Computed properties of Rb3LuSc2Po6 (C2/m)

Rb3LuSc2Po6 was derived from RbScPo2 (R-3m; itself a constructed crystal) by replacing 33.3% of the Sc by Lu in an ordered pattern.

Method
The geometry is from HSE06 (our DFT code, 600 eV cutoff) under symmetry constraints. Values from r2SCAN (our DFT code) follow a separate relaxation.

Computing times, on virtual CPUs of a shared AMD EPYC server
Method | k-points | One run
HSE06 (our DFT code) | 2×2×2 | 1.9 min on 2 CPUs
r2SCAN (our DFT code) | 4×4×3 | 1.6 min on 2 CPUs
HLE17 (VASP) | 4×4×3 | not given
r2SCAN+D3(BJ)-ATM+SOC (our DFT code) | 4×4×3 | 2.1 min on 6 CPUs
LC-ωPBE (our DFT code) | 2×2×2 | 2.7 min on 2 CPUs
One run is the wall time to compute the 12-atom cell from scratch, at fixed geometry with those k-points, plus any analysis of its bands, orbitals and charges, which differs between methods. Semilocal runs correct the energies, forces and stresses of HSE06 (our DFT code) and LC-ωPBE (our DFT code) for a coarse k-mesh, and a single run's time leaves them out.

Spin-orbit coupling splits the 6p bands of Po by 2 eV or more, so the gaps, masses and densities of states of a method without it are rough. The HSE06 k-mesh is coarse, which can put its gap about 0.05 eV off.

Structure
data_Rb3LuSc2Po6
_symmetry_space_group_name_H-M 'C2/m'
_symmetry_Int_Tables_number 12
_cell_length_a 7.749
_cell_length_b 13.422
_cell_length_c 9.053
_cell_angle_alpha 90
_cell_angle_beta 106.59
_cell_angle_gamma 90
loop_
_atom_site_label
_atom_site_fract_x
_atom_site_fract_y
_atom_site_fract_z
Lu1 0 0.5 0.5
Sc1 0 0.167 0.5
Rb1 0 0 0
Rb2 0 0.3357 0
Po1 0.2647 0.1707 0.3062
Po2 0.2228 0 0.6929

Stability
At 0 K, PBEsol in our DFT code finds no imaginary vibration at the zone centre.

Properties
Property | Method and value
Band gap (eV) | HSE06 gives 1.50, r2SCAN gives 1.11
Formation energy (eV/atom) | HSE06 gives −1.233, r2SCAN gives −1.245
Volume per atom (Å³) | HSE06 gives 37.60, r2SCAN gives 37.64
Bulk modulus (GPa) | HSE06 gives 27, r2SCAN gives 28

In HSE06 the gap is indirect. LC-ωPBE typically makes a semiconductor's gap 4.5 eV too wide. The hybrid LC-ωPBE in our DFT code disagrees on the band gap, giving 5.61 eV. r2SCAN+D3(BJ)-ATM+SOC in our DFT code disagrees on the band gap, giving 0.27 eV. The machine-learned potential PET-MAD-S 1.6+D3(BJ) has no result, as it shrinks the cell's volume by over 3%, and such a cell with this element isn't given.